Relaxed structures from a DFT study of an adlayer of SiCl on Si-terminated PtSi(011) (axes b < a < c)

They can include metastable forms and reference structures, such as a clean host or a free molecule. Learned potentials proposed many of the starting structures, and made any amorphous part.

A slab (ClPt48Si49), relaxed in rev-vdW-DF2 with the first 48 atoms held:
98
Lattice="13.2958 0 0 -5.9615 11.8844 0 0 0 25" pbc="T T F"
Si 6.135 1.099 6
Si 12.101 1.52 6
Si 1.321 4.07 6
Si 7.286 4.491 6
Si -3.494 7.041 6
Si 2.472 7.462 6
Si 4.988 10.012 6
Si -2.342 10.433 6
Pt 3.877 0.831 6.859
Pt 8.06 2.352 6.859
Pt -0.938 3.802 6.859
Pt 3.245 5.323 6.859
Pt 7.544 6.773 6.859
Pt -1.569 8.294 6.859
Pt 2.729 9.744 6.859
Pt 6.912 11.265 6.859
Pt 10.164 0.376 7.21
Pt 1.167 1.826 7.21
Pt 5.35 3.347 7.21
Pt 9.648 4.797 7.21
Pt 0.535 6.318 7.21
Pt 4.834 7.768 7.21
Pt -4.279 9.289 7.21
Pt 0.019 10.739 7.21
Si 7.906 0.108 8.069
Si 10.422 2.658 8.069
Si 3.091 3.079 8.069
Si 5.607 5.629 8.069
Si -1.723 6.051 8.069
Si 0.793 8.601 8.069
Si 6.758 9.022 8.069
Si -4.021 11.572 8.069
Si 4.608 0.151 9.099
Si 7.124 2.701 9.099
Si -0.206 3.122 9.099
Si 2.31 5.672 9.099
Si 8.275 6.093 9.099
Si -2.505 8.643 9.099
Si 3.461 9.065 9.099
Si 5.977 11.615 9.099
Pt 0.567 0.984 9.958
Pt 4.866 2.433 9.958
Pt 9.049 3.955 9.958
Pt 0.051 5.405 9.958
Pt 4.234 6.926 9.958
Pt 8.533 8.376 9.958
Pt -0.58 9.897 9.958
Pt 3.719 11.347 9.958
Pt 6.935 0.478 10.269
Pt 11.169 1.96 10.288
Pt 2.138 3.45 10.268
Pt 6.36 4.939 10.266
Pt -2.674 6.416 10.262
Pt 1.537 7.904 10.269
Pt 5.812 9.383 10.257
Pt -3.266 10.877 10.259
Si 1.731 10.214 11.05
Si 2.834 1.303 11.105
Si 8.937 1.643 11.123
Si -1.968 4.274 11.127
Si 4.13 4.612 11.124
Si 6.523 7.24 11.115
Si -0.697 7.582 11.143
Si 7.801 10.552 11.122
Si -0.452 1.226 12.302
Si 5.522 1.691 12.258
Si 8.075 4.221 12.3
Si 0.701 4.616 12.294
Si 3.24 7.143 12.264
Si 9.222 7.607 12.297
Si -1.583 10.152 12.301
Si 4.409 10.547 12.27
Pt 1.531 2.441 13.041
Pt 5.737 3.968 13.049
Pt 10.055 5.446 13.047
Pt 5.225 8.36 13.023
Pt 0.381 11.423 12.983
Pt 10.523 0.942 13.127
Pt 0.897 6.898 13.073
Pt 2.442 9.32 13.103
Pt -3.898 9.901 13.066
Pt 3.553 0.45 13.18
Pt 7.858 1.944 13.202
Pt -1.254 3.389 13.209
Pt 3.02 4.879 13.206
Pt 7.259 6.373 13.2
Pt 6.699 10.814 13.204
Pt -1.755 7.896 13.275
Si 2.648 11.585 14.132
Si 1.291 0.187 14.172
Si 3.814 2.73 14.157
Si 9.775 3.172 14.185
Si -1.002 5.675 14.187
Si 4.971 6.121 14.157
Si 7.483 8.658 14.166
Si 0.24 9.07 14.182
Si 0.764 11 15.449
Cl 5.568 0.278 16.738

A slab (ClPt48Si49), relaxed in rev-vdW-DF2 with the first 48 atoms held:
98
Lattice="13.2958 0 0 -5.9615 11.8844 0 0 0 25" pbc="T T F"
Si 6.135 1.099 6
Si 12.101 1.52 6
Si 1.321 4.07 6
Si 7.286 4.491 6
Si -3.494 7.041 6
Si 2.472 7.462 6
Si 4.988 10.012 6
Si -2.342 10.433 6
Pt 3.877 0.831 6.859
Pt 8.06 2.352 6.859
Pt -0.938 3.802 6.859
Pt 3.245 5.323 6.859
Pt 7.544 6.773 6.859
Pt -1.569 8.294 6.859
Pt 2.729 9.744 6.859
Pt 6.912 11.265 6.859
Pt 10.164 0.376 7.21
Pt 1.167 1.826 7.21
Pt 5.35 3.347 7.21
Pt 9.648 4.797 7.21
Pt 0.535 6.318 7.21
Pt 4.834 7.768 7.21
Pt -4.279 9.289 7.21
Pt 0.019 10.739 7.21
Si 7.906 0.108 8.069
Si 10.422 2.658 8.069
Si 3.091 3.079 8.069
Si 5.607 5.629 8.069
Si -1.723 6.051 8.069
Si 0.793 8.601 8.069
Si 6.758 9.022 8.069
Si -4.021 11.572 8.069
Si 4.608 0.151 9.099
Si 7.124 2.701 9.099
Si -0.206 3.122 9.099
Si 2.31 5.672 9.099
Si 8.275 6.093 9.099
Si -2.505 8.643 9.099
Si 3.461 9.065 9.099
Si 5.977 11.615 9.099
Pt 0.567 0.984 9.958
Pt 4.866 2.433 9.958
Pt 9.049 3.955 9.958
Pt 0.051 5.405 9.958
Pt 4.234 6.926 9.958
Pt 8.533 8.376 9.958
Pt -0.58 9.897 9.958
Pt 3.719 11.347 9.958
Pt 6.952 0.47 10.259
Pt 11.167 1.972 10.274
Pt 2.141 3.443 10.257
Pt 6.359 4.935 10.26
Pt -2.685 6.436 10.252
Pt 1.544 7.901 10.289
Pt 5.805 9.388 10.266
Pt -3.267 10.881 10.267
Si 2.853 1.298 11.113
Si 8.925 1.638 11.149
Si -1.946 4.287 11.058
Si 4.126 4.611 11.123
Si 6.503 7.243 11.115
Si -0.686 7.588 11.126
Si 1.694 10.212 11.13
Si 7.798 10.547 11.122
Si -0.433 1.172 12.26
Si 5.55 1.658 12.3
Si 8.02 4.201 12.287
Si 0.705 4.594 12.286
Si 3.197 7.161 12.299
Si 9.192 7.599 12.273
Si -1.566 10.152 12.287
Si 4.356 10.54 12.295
Pt 10.026 5.401 12.95
Pt 1.557 2.402 13.011
Pt 5.193 8.365 13.038
Pt -3.903 9.894 13.047
Pt 0.408 11.37 13.046
Pt 10.499 0.945 13.063
Pt -1.228 3.307 13.104
Pt 5.712 3.96 13.062
Pt 0.865 6.865 13.14
Pt 3.586 0.423 13.197
Pt 3.009 4.871 13.203
Pt 7.233 6.379 13.192
Pt -1.787 7.885 13.205
Pt 2.393 9.31 13.213
Pt 6.677 10.8 13.2
Pt 7.853 1.941 13.287
Si -1.097 5.695 14.138
Si 1.295 0.161 14.151
Si 3.8 2.714 14.163
Si 9.813 3.207 14.152
Si 4.948 6.123 14.164
Si 7.477 8.658 14.166
Si 0.132 9.116 14.2
Si 2.661 11.61 14.167
Si -1.744 3.932 15.571
Cl -0.6 2.871 16.949

A slab (ClPt48Si49), relaxed in rev-vdW-DF2 with the first 48 atoms held:
98
Lattice="13.2958 0 0 -5.9615 11.8844 0 0 0 25" pbc="T T F"
Si 6.135 1.099 6
Si 12.101 1.52 6
Si 1.321 4.07 6
Si 7.286 4.491 6
Si -3.494 7.041 6
Si 2.472 7.462 6
Si 4.988 10.012 6
Si -2.342 10.433 6
Pt 3.877 0.831 6.859
Pt 8.06 2.352 6.859
Pt -0.938 3.802 6.859
Pt 3.245 5.323 6.859
Pt 7.544 6.773 6.859
Pt -1.569 8.294 6.859
Pt 2.729 9.744 6.859
Pt 6.912 11.265 6.859
Pt 10.164 0.376 7.21
Pt 1.167 1.826 7.21
Pt 5.35 3.347 7.21
Pt 9.648 4.797 7.21
Pt 0.535 6.318 7.21
Pt 4.834 7.768 7.21
Pt -4.279 9.289 7.21
Pt 0.019 10.739 7.21
Si 7.906 0.108 8.069
Si 10.422 2.658 8.069
Si 3.091 3.079 8.069
Si 5.607 5.629 8.069
Si -1.723 6.051 8.069
Si 0.793 8.601 8.069
Si 6.758 9.022 8.069
Si -4.021 11.572 8.069
Si 4.608 0.151 9.099
Si 7.124 2.701 9.099
Si -0.206 3.122 9.099
Si 2.31 5.672 9.099
Si 8.275 6.093 9.099
Si -2.505 8.643 9.099
Si 3.461 9.065 9.099
Si 5.977 11.615 9.099
Pt 0.567 0.984 9.958
Pt 4.866 2.433 9.958
Pt 9.049 3.955 9.958
Pt 0.051 5.405 9.958
Pt 4.234 6.926 9.958
Pt 8.533 8.376 9.958
Pt -0.58 9.897 9.958
Pt 3.719 11.347 9.958
Pt 6.357 4.944 10.249
Pt -3.272 10.879 10.247
Pt 6.964 0.458 10.322
Pt 11.164 1.973 10.259
Pt 2.139 3.457 10.297
Pt -2.666 6.414 10.275
Pt 1.551 7.904 10.254
Pt 5.808 9.39 10.262
Si 2.819 1.298 11.114
Si -1.947 4.264 11.125
Si 4.128 4.63 11.133
Si 6.522 7.244 11.121
Si -0.666 7.569 11.134
Si 1.73 10.2 11.123
Si 7.798 10.553 11.121
Si 8.937 1.639 11.221
Si 5.57 1.643 12.122
Si -0.381 1.23 12.306
Si 8.11 4.164 12.3
Si 0.797 4.589 12.31
Si 3.263 7.168 12.315
Si 9.242 7.563 12.296
Si -1.535 10.104 12.285
Si 4.403 10.57 12.283
Pt 10.558 1.002 13.042
Pt 5.796 3.942 12.972
Pt 0.963 6.906 13.037
Pt 5.241 8.382 13.036
Pt -3.874 9.873 13.006
Pt 1.616 2.395 13.134
Pt 10.079 5.375 13.059
Pt 3.61 0.395 13.155
Pt -1.166 3.398 13.204
Pt 7.289 6.359 13.186
Pt -1.751 7.818 13.223
Pt 2.432 9.378 13.218
Pt 6.716 10.819 13.209
Pt 0.364 11.393 13.198
Pt 3.115 4.861 13.275
Pt 7.824 1.904 13.48
Si 5.032 6.13 14.149
Si 1.345 0.133 14.158
Si 3.961 2.683 14.169
Si 9.841 3.155 14.185
Si -0.933 5.684 14.21
Si 7.518 8.657 14.173
Si 0.172 9.063 14.181
Si 2.867 11.587 14.332
Si 5.853 1.317 14.89
Cl 6.007 0.743 16.884

A slab (Cl4Pt48Si52), relaxed in rev-vdW-DF2 with the first 48 atoms held:
104
Lattice="13.2958 0 0 -5.9615 11.8844 0 0 0 25" pbc="T T F"
Si 6.135 1.099 6
Si 12.101 1.52 6
Si 1.321 4.07 6
Si 7.286 4.491 6
Si -3.494 7.041 6
Si 2.472 7.462 6
Si 4.988 10.012 6
Si -2.342 10.433 6
Pt 3.877 0.831 6.859
Pt 8.06 2.352 6.859
Pt -0.938 3.802 6.859
Pt 3.245 5.323 6.859
Pt 7.544 6.773 6.859
Pt -1.569 8.294 6.859
Pt 2.729 9.744 6.859
Pt 6.912 11.265 6.859
Pt 10.164 0.376 7.21
Pt 1.167 1.826 7.21
Pt 5.35 3.347 7.21
Pt 9.648 4.797 7.21
Pt 0.535 6.318 7.21
Pt 4.834 7.768 7.21
Pt -4.279 9.289 7.21
Pt 0.019 10.739 7.21
Si 7.906 0.108 8.069
Si 10.422 2.658 8.069
Si 3.091 3.079 8.069
Si 5.607 5.629 8.069
Si -1.723 6.051 8.069
Si 0.793 8.601 8.069
Si 6.758 9.022 8.069
Si -4.021 11.572 8.069
Si 4.608 0.151 9.099
Si 7.124 2.701 9.099
Si -0.206 3.122 9.099
Si 2.31 5.672 9.099
Si 8.275 6.093 9.099
Si -2.505 8.643 9.099
Si 3.461 9.065 9.099
Si 5.977 11.615 9.099
Pt 0.567 0.984 9.958
Pt 4.866 2.433 9.958
Pt 9.049 3.955 9.958
Pt 0.051 5.405 9.958
Pt 4.234 6.926 9.958
Pt 8.533 8.376 9.958
Pt -0.58 9.897 9.958
Pt 3.719 11.347 9.958
Pt 2.164 3.474 10.204
Pt 6.925 0.476 10.252
Pt 11.156 1.956 10.293
Pt 6.36 4.94 10.292
Pt -2.665 6.403 10.285
Pt 1.53 7.902 10.301
Pt 5.819 9.382 10.26
Pt -3.263 10.872 10.272
Si 2.903 1.289 11.075
Si 8.919 1.653 11.124
Si 6.528 7.241 11.127
Si -0.73 7.624 11.133
Si 1.72 10.226 11.053
Si 7.809 10.538 11.131
Si -1.977 4.249 11.224
Si 4.122 4.625 11.165
Si -0.515 1.222 12.231
Si 0.6 4.641 12.224
Si 5.51 1.685 12.278
Si 8.069 4.217 12.309
Si 3.306 7.152 12.258
Si 9.232 7.614 12.303
Si -1.611 10.155 12.329
Si 4.417 10.553 12.269
Pt 1.501 2.48 12.73
Pt 0.991 6.897 13.031
Pt 5.25 8.374 13.031
Pt 0.362 11.423 12.976
Pt 10.509 0.955 13.087
Pt 5.707 3.958 13.089
Pt 10.059 5.411 13.086
Pt 2.459 9.339 13.089
Pt -3.927 9.898 13.104
Pt 3.506 0.478 13.234
Pt 7.846 1.951 13.208
Pt 7.286 6.37 13.202
Pt 6.701 10.829 13.206
Pt 3.002 4.891 13.296
Pt -1.749 7.88 13.292
Pt -1.192 3.375 13.507
Si 2.648 11.602 14.122
Si 1.233 0.314 14.155
Si 3.777 2.692 14.191
Si 5.019 6.141 14.21
Si 7.492 8.662 14.201
Si 0.224 9.078 14.157
Si 9.74 3.18 14.265
Si -1.096 5.745 14.377
Si 0.202 2.241 15.229
Si 1.134 5.763 15.203
Si 0.796 10.969 15.441
Si 2.128 3.599 15.67
Cl 1.676 7.094 16.707
Cl 5.635 0.22 16.773
Cl -0.796 1.875 17.043
Cl 2.89 3.861 17.598

A slab (Cl4Pt48Si52), relaxed in rev-vdW-DF2 with the first 48 atoms held:
104
Lattice="13.2958 0 0 -5.9615 11.8844 0 0 0 25" pbc="T T F"
Si 6.135 1.099 6
Si 12.101 1.52 6
Si 1.321 4.07 6
Si 7.286 4.491 6
Si -3.494 7.041 6
Si 2.472 7.462 6
Si 4.988 10.012 6
Si -2.342 10.433 6
Pt 3.877 0.831 6.859
Pt 8.06 2.352 6.859
Pt -0.938 3.802 6.859
Pt 3.245 5.323 6.859
Pt 7.544 6.773 6.859
Pt -1.569 8.294 6.859
Pt 2.729 9.744 6.859
Pt 6.912 11.265 6.859
Pt 10.164 0.376 7.21
Pt 1.167 1.826 7.21
Pt 5.35 3.347 7.21
Pt 9.648 4.797 7.21
Pt 0.535 6.318 7.21
Pt 4.834 7.768 7.21
Pt -4.279 9.289 7.21
Pt 0.019 10.739 7.21
Si 7.906 0.108 8.069
Si 10.422 2.658 8.069
Si 3.091 3.079 8.069
Si 5.607 5.629 8.069
Si -1.723 6.051 8.069
Si 0.793 8.601 8.069
Si 6.758 9.022 8.069
Si -4.021 11.572 8.069
Si 4.608 0.151 9.099
Si 7.124 2.701 9.099
Si -0.206 3.122 9.099
Si 2.31 5.672 9.099
Si 8.275 6.093 9.099
Si -2.505 8.643 9.099
Si 3.461 9.065 9.099
Si 5.977 11.615 9.099
Pt 0.567 0.984 9.958
Pt 4.866 2.433 9.958
Pt 9.049 3.955 9.958
Pt 0.051 5.405 9.958
Pt 4.234 6.926 9.958
Pt 8.533 8.376 9.958
Pt -0.58 9.897 9.958
Pt 3.719 11.347 9.958
Pt -2.656 6.443 10.238
Pt 6.969 0.468 10.285
Pt 11.164 1.966 10.259
Pt 2.134 3.448 10.274
Pt 6.346 4.939 10.258
Pt 1.543 7.901 10.276
Pt 5.813 9.376 10.277
Pt -3.274 10.879 10.292
Si 2.829 1.303 11.115
Si -1.892 4.258 11.057
Si 4.092 4.652 11.128
Si 1.72 10.204 11.131
Si 7.774 10.572 11.118
Si 8.931 1.642 11.216
Si 6.51 7.224 11.196
Si -0.666 7.575 11.188
Si 5.588 1.623 12.202
Si 9.166 7.577 12.194
Si -0.397 1.215 12.28
Si 8.077 4.168 12.282
Si 0.777 4.614 12.338
Si 3.221 7.161 12.329
Si -1.506 10.128 12.26
Si 4.398 10.58 12.271
Pt 10.047 5.39 12.787
Pt 10.533 0.99 13.049
Pt 5.816 4.01 12.961
Pt -3.8 9.874 13.024
Pt 0.434 11.339 13.042
Pt 1.59 2.398 13.095
Pt -1.156 3.379 13.14
Pt 0.922 6.889 13.128
Pt 5.211 8.378 13.054
Pt 3.627 0.43 13.168
Pt 2.475 9.362 13.224
Pt 6.703 10.845 13.218
Pt 3.088 4.861 13.288
Pt 7.307 6.438 13.429
Pt -1.78 7.831 13.373
Pt 7.847 1.913 13.522
Si 1.334 0.151 14.168
Si 3.882 2.684 14.165
Si 9.907 3.208 14.192
Si 4.976 6.162 14.231
Si 0.202 9.103 14.152
Si -1.216 5.609 14.277
Si 7.426 8.802 14.285
Si 2.799 11.621 14.291
Si 6.122 2.635 15.025
Si -3.464 8.515 15.086
Si 8.602 6.504 15.526
Si 10.337 4.851 15.838
Cl 6.488 3.57 16.835
Cl -2.907 9.608 16.762
Cl 7.54 6.883 17.3
Cl 10.66 4.349 17.833

A slab (Cl4Pt48Si52), relaxed in rev-vdW-DF2 with the first 48 atoms held:
104
Lattice="13.2958 0 0 -5.9615 11.8844 0 0 0 25" pbc="T T F"
Si 6.135 1.099 6
Si 12.101 1.52 6
Si 1.321 4.07 6
Si 7.286 4.491 6
Si -3.494 7.041 6
Si 2.472 7.462 6
Si 4.988 10.012 6
Si -2.342 10.433 6
Pt 3.877 0.831 6.859
Pt 8.06 2.352 6.859
Pt -0.938 3.802 6.859
Pt 3.245 5.323 6.859
Pt 7.544 6.773 6.859
Pt -1.569 8.294 6.859
Pt 2.729 9.744 6.859
Pt 6.912 11.265 6.859
Pt 10.164 0.376 7.21
Pt 1.167 1.826 7.21
Pt 5.35 3.347 7.21
Pt 9.648 4.797 7.21
Pt 0.535 6.318 7.21
Pt 4.834 7.768 7.21
Pt -4.279 9.289 7.21
Pt 0.019 10.739 7.21
Si 7.906 0.108 8.069
Si 10.422 2.658 8.069
Si 3.091 3.079 8.069
Si 5.607 5.629 8.069
Si -1.723 6.051 8.069
Si 0.793 8.601 8.069
Si 6.758 9.022 8.069
Si -4.021 11.572 8.069
Si 4.608 0.151 9.099
Si 7.124 2.701 9.099
Si -0.206 3.122 9.099
Si 2.31 5.672 9.099
Si 8.275 6.093 9.099
Si -2.505 8.643 9.099
Si 3.461 9.065 9.099
Si 5.977 11.615 9.099
Pt 0.567 0.984 9.958
Pt 4.866 2.433 9.958
Pt 9.049 3.955 9.958
Pt 0.051 5.405 9.958
Pt 4.234 6.926 9.958
Pt 8.533 8.376 9.958
Pt -0.58 9.897 9.958
Pt 3.719 11.347 9.958
Pt 6.943 0.468 10.244
Pt 2.154 3.465 10.195
Pt 11.166 1.974 10.299
Pt 6.359 4.952 10.315
Pt -2.671 6.404 10.278
Pt 1.535 7.909 10.294
Pt 5.823 9.38 10.268
Pt -3.269 10.882 10.293
Si 2.901 1.295 11.101
Si 8.927 1.631 11.119
Si 4.102 4.646 11.145
Si -0.723 7.632 11.116
Si 1.683 10.222 11.127
Si 7.791 10.556 11.131
Si -1.92 4.253 11.191
Si 6.528 7.24 11.226
Si -0.523 1.244 12.219
Si 7.983 4.223 12.209
Si 0.604 4.662 12.239
Si 5.489 1.656 12.308
Si 3.28 7.215 12.263
Si 9.199 7.656 12.269
Si -1.622 10.182 12.316
Si 4.366 10.607 12.302
Pt 1.486 2.494 12.741
Pt 10.027 5.473 12.968
Pt 0.988 6.938 13.033
Pt 0.369 11.384 13.024
Pt 10.488 1.023 13.091
Pt 5.654 3.952 13.059
Pt 5.23 8.413 13.052
Pt -3.947 9.915 13.107
Pt 7.809 1.943 13.192
Pt -1.752 7.887 13.24
Pt 2.434 9.388 13.205
Pt 6.668 10.88 13.21
Pt 3.507 0.489 13.277
Pt 2.989 4.921 13.262
Pt -1.208 3.418 13.545
Pt 7.268 6.356 13.509
Si 1.219 0.348 14.17
Si 3.751 2.734 14.209
Si 9.712 3.21 14.167
Si 7.465 8.745 14.181
Si 0.152 9.141 14.172
Si 2.635 11.663 14.193
Si -1.071 5.769 14.332
Si 4.929 6.214 14.296
Si 8.679 5.18 15.06
Si 0.22 2.294 15.237
Si 1.136 5.832 15.224
Si 2.122 3.661 15.704
Cl 1.681 7.172 16.712
Cl 9.437 5.999 16.814
Cl -0.809 1.919 17.032
Cl 2.856 3.908 17.644

A slab (Cl4Pt48Si52), relaxed in rev-vdW-DF2 with the first 48 atoms held:
104
Lattice="13.2958 0 0 -5.9615 11.8844 0 0 0 25" pbc="T T F"
Si 6.135 1.099 6
Si 12.101 1.52 6
Si 1.321 4.07 6
Si 7.286 4.491 6
Si -3.494 7.041 6
Si 2.472 7.462 6
Si 4.988 10.012 6
Si -2.342 10.433 6
Pt 3.877 0.831 6.859
Pt 8.06 2.352 6.859
Pt -0.938 3.802 6.859
Pt 3.245 5.323 6.859
Pt 7.544 6.773 6.859
Pt -1.569 8.294 6.859
Pt 2.729 9.744 6.859
Pt 6.912 11.265 6.859
Pt 10.164 0.376 7.21
Pt 1.167 1.826 7.21
Pt 5.35 3.347 7.21
Pt 9.648 4.797 7.21
Pt 0.535 6.318 7.21
Pt 4.834 7.768 7.21
Pt -4.279 9.289 7.21
Pt 0.019 10.739 7.21
Si 7.906 0.108 8.069
Si 10.422 2.658 8.069
Si 3.091 3.079 8.069
Si 5.607 5.629 8.069
Si -1.723 6.051 8.069
Si 0.793 8.601 8.069
Si 6.758 9.022 8.069
Si -4.021 11.572 8.069
Si 4.608 0.151 9.099
Si 7.124 2.701 9.099
Si -0.206 3.122 9.099
Si 2.31 5.672 9.099
Si 8.275 6.093 9.099
Si -2.505 8.643 9.099
Si 3.461 9.065 9.099
Si 5.977 11.615 9.099
Pt 0.567 0.984 9.958
Pt 4.866 2.433 9.958
Pt 9.049 3.955 9.958
Pt 0.051 5.405 9.958
Pt 4.234 6.926 9.958
Pt 8.533 8.376 9.958
Pt -0.58 9.897 9.958
Pt 3.719 11.347 9.958
Pt 6.352 4.941 10.244
Pt -2.656 6.443 10.236
Pt 6.968 0.452 10.327
Pt 11.16 1.965 10.252
Pt 2.14 3.457 10.284
Pt 1.544 7.894 10.274
Pt 5.812 9.381 10.277
Pt -3.278 10.872 10.282
Si 2.818 1.301 11.111
Si -1.887 4.255 11.056
Si 4.12 4.635 11.146
Si 1.73 10.195 11.123
Si 7.775 10.573 11.121
Si 8.93 1.641 11.221
Si 6.508 7.227 11.184
Si -0.666 7.573 11.192
Si 5.582 1.659 12.133
Si 9.166 7.558 12.183
Si -0.374 1.22 12.286
Si 8.079 4.143 12.332
Si 3.225 7.172 12.333
Si -1.482 10.126 12.269
Si 4.395 10.588 12.269
Si 0.801 4.599 12.351
Pt 10.064 5.384 12.786
Pt 10.543 1 13.042
Pt 5.786 3.976 12.968
Pt -3.803 9.84 13.006
Pt 3.623 0.4 13.146
Pt 1.633 2.392 13.118
Pt -1.142 3.374 13.137
Pt 0.932 6.882 13.128
Pt 5.213 8.389 13.054
Pt 2.443 9.393 13.225
Pt 6.708 10.849 13.221
Pt 3.113 4.873 13.301
Pt 0.38 11.424 13.25
Pt 7.306 6.403 13.398
Pt -1.766 7.832 13.388
Pt 7.846 1.934 13.505
Si 1.351 0.141 14.158
Si 3.973 2.68 14.158
Si 9.906 3.195 14.194
Si 4.995 6.163 14.219
Si 0.201 9.094 14.173
Si -1.195 5.604 14.269
Si 7.42 8.788 14.277
Si 2.894 11.607 14.354
Si 5.908 1.394 14.936
Si -3.49 8.485 15.082
Si 8.602 6.443 15.492
Si 10.374 4.838 15.825
Cl -2.951 9.592 16.755
Cl 6.041 0.862 16.936
Cl 7.469 6.674 17.247
Cl 10.706 4.347 17.82

A slab (Cl6Pt48Si54), relaxed in rev-vdW-DF2 with the first 48 atoms held:
108
Lattice="13.2958 0 0 -5.9615 11.8844 0 0 0 25" pbc="T T F"
Si 6.135 1.099 6
Si 12.101 1.52 6
Si 1.321 4.07 6
Si 7.286 4.491 6
Si -3.494 7.041 6
Si 2.472 7.462 6
Si 4.988 10.012 6
Si -2.342 10.433 6
Pt 3.877 0.831 6.859
Pt 8.06 2.352 6.859
Pt -0.938 3.802 6.859
Pt 3.245 5.323 6.859
Pt 7.544 6.773 6.859
Pt -1.569 8.294 6.859
Pt 2.729 9.744 6.859
Pt 6.912 11.265 6.859
Pt 10.164 0.376 7.21
Pt 1.167 1.826 7.21
Pt 5.35 3.347 7.21
Pt 9.648 4.797 7.21
Pt 0.535 6.318 7.21
Pt 4.834 7.768 7.21
Pt -4.279 9.289 7.21
Pt 0.019 10.739 7.21
Si 7.906 0.108 8.069
Si 10.422 2.658 8.069
Si 3.091 3.079 8.069
Si 5.607 5.629 8.069
Si -1.723 6.051 8.069
Si 0.793 8.601 8.069
Si 6.758 9.022 8.069
Si -4.021 11.572 8.069
Si 4.608 0.151 9.099
Si 7.124 2.701 9.099
Si -0.206 3.122 9.099
Si 2.31 5.672 9.099
Si 8.275 6.093 9.099
Si -2.505 8.643 9.099
Si 3.461 9.065 9.099
Si 5.977 11.615 9.099
Pt 0.567 0.984 9.958
Pt 4.866 2.433 9.958
Pt 9.049 3.955 9.958
Pt 0.051 5.405 9.958
Pt 4.234 6.926 9.958
Pt 8.533 8.376 9.958
Pt -0.58 9.897 9.958
Pt 3.719 11.347 9.958
Pt -2.669 6.442 10.223
Pt 6.959 0.462 10.305
Pt 11.155 1.963 10.253
Pt 2.141 3.447 10.254
Pt 6.346 4.926 10.32
Pt 1.537 7.904 10.301
Pt 5.818 9.374 10.276
Pt -3.272 10.88 10.297
Si -1.911 4.262 11.049
Si 2.858 1.306 11.149
Si 4.094 4.645 11.122
Si 1.754 10.205 11.117
Si 7.775 10.576 11.117
Si 8.922 1.662 11.198
Si 6.497 7.226 11.215
Si -0.69 7.585 11.163
Si 5.544 1.646 12.208
Si 9.134 7.574 12.191
Si -0.4 1.221 12.256
Si 8.042 4.2 12.309
Si 0.725 4.66 12.286
Si 3.223 7.217 12.291
Si -1.489 10.166 12.283
Si 4.434 10.567 12.255
Pt 10.048 5.421 12.789
Pt 10.575 0.978 13.025
Pt 1.559 2.465 13.007
Pt -3.826 9.857 13.009
Pt -1.169 3.393 13.128
Pt 5.757 3.919 13.109
Pt 5.231 8.395 13.069
Pt 0.488 11.455 13.077
Pt 3.037 4.971 13.23
Pt 0.888 6.885 13.171
Pt 2.474 9.367 13.228
Pt 6.737 10.859 13.232
Pt 3.607 0.412 13.3
Pt -1.771 7.877 13.36
Pt 7.962 1.978 13.514
Pt 7.277 6.396 13.45
Si 1.307 0.245 14.21
Si 3.696 2.837 14.171
Si 9.949 3.241 14.208
Si 0.225 9.038 14.21
Si 2.836 11.628 14.201
Si -1.217 5.629 14.268
Si 4.941 6.213 14.284
Si 7.444 8.789 14.27
Si 6.318 2.549 15.148
Si -3.453 8.468 15.08
Si 8.576 6.491 15.54
Si -0.074 10.949 15.502
Si 4.547 0.97 15.56
Si 10.354 4.884 15.85
Cl -2.965 9.559 16.787
Cl 6.678 3.638 16.87
Cl 1.483 11.189 16.902
Cl 3.513 1.248 17.341
Cl 7.537 6.942 17.312
Cl 10.711 4.408 17.843
